Relaxed structures from a DFT study of a free-standing (112) film of 8 cation layers cut from tetragonal (P42/nmc) HfO2; indexed on a 3.6 × 3.6 × 5.2 Å cell, with 3 NH3 taken up on each face per 36 Å² cell

They can include metastable forms, forms that only their symmetry keeps from distorting, and reference structures, such as a clean host or a free molecule. Many lattices were held, and may come from another functional. Learned potentials proposed many of the starting structures, and made any amorphous part.

A film (18 H, 16 Hf, 6 N and 32 O atoms), relaxed in r2SCAN+rVV10:
72
Lattice="5.0421 0 0 0 7.2123 0 0 0 33.7" pbc="T T F"
H 4.368 1.891 6.985
N 4.996 2.165 7.734
H 0.686 1.459 7.8
H 3.109 0.391 8.048
H 2.912 3.912 7.992
H 1.274 3.779 8.062
H 2.063 5.26 8.361
N 2.087 4.239 8.487
H 4.51 2.108 8.632
O 2.518 7.156 8.659
H 4.397 5.595 9.532
H 4.844 4.041 9.706
N 4.354 4.803 10.17
O 1.186 2.151 10.364
O 3.651 2.209 10.527
Hf 2.441 0.51 10.633
Hf 2.398 3.825 10.75
O 1.757 5.805 11.077
O 4.262 0.043 11.535
Hf 4.968 2.034 12.093
Hf 5.012 5.526 12.256
O 1.668 0.901 12.538
O 1.172 3.697 12.481
O 3.698 3.871 12.489
O 4.249 1.482 13.944
O 1.207 5.842 13.931
O 3.732 5.98 14.037
Hf 2.467 4.151 14.199
Hf 2.454 0.417 14.339
O 1.763 2.357 14.839
O 4.296 3.847 15.244
Hf 4.977 5.779 15.76
Hf 4.972 2.045 15.876
O 1.19 0.235 16.047
O 1.782 4.749 16.113
O 3.712 0.345 16.154
O 1.19 2.405 17.547
O 4.303 5.214 17.587
O 3.711 2.515 17.653
Hf 2.451 0.705 17.824
Hf 2.457 4.183 17.941
O 1.774 6.116 18.455
O 4.285 0.394 18.86
Hf 4.974 2.334 19.361
Hf 4.988 5.812 19.502
O 1.211 3.982 19.662
O 1.729 1.269 19.757
O 3.728 4.121 19.77
O 4.19 1.848 21.163
O 1.176 6.092 21.213
O 3.692 6.266 21.219
Hf 2.491 4.437 21.445
Hf 2.447 0.717 21.607
O 1.74 2.708 22.164
O 4.278 4.158 22.622
Hf 4.919 6.138 22.951
Hf 4.962 2.241 23.067
O 1.129 0.542 23.173
O 3.707 0.601 23.338
N 1.834 5.161 23.532
H 2.323 5.923 23.995
H 1.877 4.37 24.17
O 0 2.807 25.041
H 1.987 0.641 25.069
N 4.608 5.721 25.213
H 4.585 4.7 25.338
H 3.794 6.181 25.638
H 0.591 2.361 25.652
H 0.391 6.05 25.709
H 3.206 1.288 25.901
N 2.472 0.584 25.967
H 1.844 0.86 26.715

A film (18 H, 16 Hf, 6 N and 32 O atoms), relaxed in r2SCAN+rVV10:
72
Lattice="5.0421 0 0 0 7.2123 0 0 0 33.7" pbc="T T F"
H 0.155 2.083 7.011
H 1.822 0.384 7.842
N 4.645 2.474 7.768
H 3.831 1.868 7.871
H 3.352 7.055 7.939
H 2.916 3.856 7.989
H 1.256 3.94 8.092
H 2.177 5.303 8.405
N 2.514 0.012 8.485
N 2.13 4.268 8.5
H 0.115 2.325 8.647
H 4.516 5.323 9.523
O 1.16 2.115 10.31
O 4.287 4.787 10.284
Hf 2.427 0.479 10.588
O 3.609 2.186 10.552
Hf 2.38 3.791 10.723
O 1.671 5.778 11.013
O 4.219 0.029 11.515
Hf 4.944 2.024 12.062
Hf 4.993 5.524 12.236
O 1.156 3.675 12.441
O 1.627 0.863 12.497
O 3.678 3.885 12.464
O 4.21 1.483 13.911
O 1.184 5.82 13.906
O 3.711 5.977 14.019
Hf 2.446 4.137 14.172
Hf 2.426 0.408 14.302
O 1.729 2.345 14.801
O 4.268 3.837 15.22
Hf 4.952 5.769 15.737
Hf 4.944 2.034 15.848
O 1.164 0.225 16.013
O 3.685 0.339 16.127
O 1.755 4.735 16.088
O 1.162 2.392 17.518
O 3.683 2.505 17.627
O 4.273 5.205 17.562
Hf 2.423 0.694 17.796
Hf 2.428 4.172 17.915
O 1.742 6.106 18.426
O 4.254 0.383 18.835
Hf 4.945 2.322 19.335
Hf 4.959 5.801 19.477
O 1.182 3.971 19.636
O 1.698 1.257 19.73
O 3.699 4.111 19.745
O 4.159 1.838 21.137
O 1.147 6.08 21.187
O 3.663 6.255 21.194
Hf 2.461 4.425 21.419
Hf 2.417 0.706 21.581
O 1.709 2.697 22.139
O 4.248 4.147 22.596
Hf 4.888 6.127 22.925
Hf 4.931 2.23 23.041
O 1.098 0.531 23.147
O 3.675 0.59 23.312
N 1.803 5.149 23.507
H 2.292 5.912 23.969
H 1.848 4.359 24.145
H 1.949 0.629 25.043
O 5 2.795 25.016
N 4.576 5.711 25.187
H 4.551 4.69 25.312
H 0.546 2.348 25.63
H 3.763 6.171 25.611
H 0.359 6.038 25.684
N 2.437 0.573 25.94
H 3.17 1.277 25.87
H 1.811 0.85 26.689

A film (18 H, 16 Hf, 6 N and 32 O atoms), relaxed in r2SCAN+rVV10:
72
Lattice="5.0421 0 0 0 7.2123 0 0 0 33.7" pbc="T T F"
H 4.946 1.81 6.981
H 0.804 0.683 7.76
N 4.959 1.19 7.784
H 2.71 3.831 7.992
H 3.364 0.31 8.235
H 1.124 4.156 8.171
H 2.245 5.363 8.471
H 5.032 1.759 8.632
N 2.043 4.345 8.559
O 2.606 7.125 8.726
H 4.399 5.57 9.569
H 4.82 4 9.809
N 4.33 4.791 10.219
O 1.155 2.161 10.389
O 3.621 2.217 10.604
Hf 2.43 0.512 10.666
Hf 2.372 3.827 10.812
O 1.729 5.81 11.134
O 4.24 0.044 11.585
Hf 4.945 2.033 12.151
Hf 4.99 5.534 12.31
O 1.147 3.697 12.533
O 3.673 3.887 12.548
O 1.642 0.907 12.584
O 4.218 1.491 13.997
O 1.18 5.846 13.985
O 3.706 5.991 14.094
Hf 2.441 4.158 14.254
Hf 2.424 0.426 14.387
O 1.732 2.365 14.89
O 4.266 3.854 15.303
Hf 4.949 5.789 15.814
Hf 4.945 2.053 15.933
O 1.162 0.242 16.097
O 3.684 0.357 16.209
O 1.752 4.755 16.167
O 1.164 2.408 17.601
O 4.275 5.225 17.641
O 3.685 2.522 17.714
Hf 2.423 0.712 17.878
Hf 2.432 4.19 17.991
O 1.746 6.123 18.505
O 4.25 0.401 18.924
Hf 4.947 2.338 19.425
Hf 4.967 5.822 19.555
O 1.188 3.983 19.707
O 1.69 1.265 19.815
O 3.705 4.139 19.823
O 4.149 1.881 21.23
O 1.155 6.074 21.264
O 3.675 6.285 21.286
Hf 2.47 4.436 21.49
Hf 2.423 0.723 21.664
O 1.696 2.718 22.208
O 4.19 4.18 22.712
Hf 4.898 6.168 23.004
Hf 4.947 2.267 23.138
O 1.087 0.56 23.174
O 3.679 0.633 23.419
O 1.763 5.172 23.444
H 1.987 4.633 24.205
H 2.639 0.428 25.082
N 0.002 2.738 25.239
N 4.643 5.689 25.225
H 4.696 4.654 25.319
H 3.766 6.014 25.629
H 0.382 6.102 25.742
H 0.847 2.898 25.778
H 1.31 0.874 25.861
H 4.354 2.374 25.889
N 2.129 0.275 25.962
H 2.68 0.67 26.719
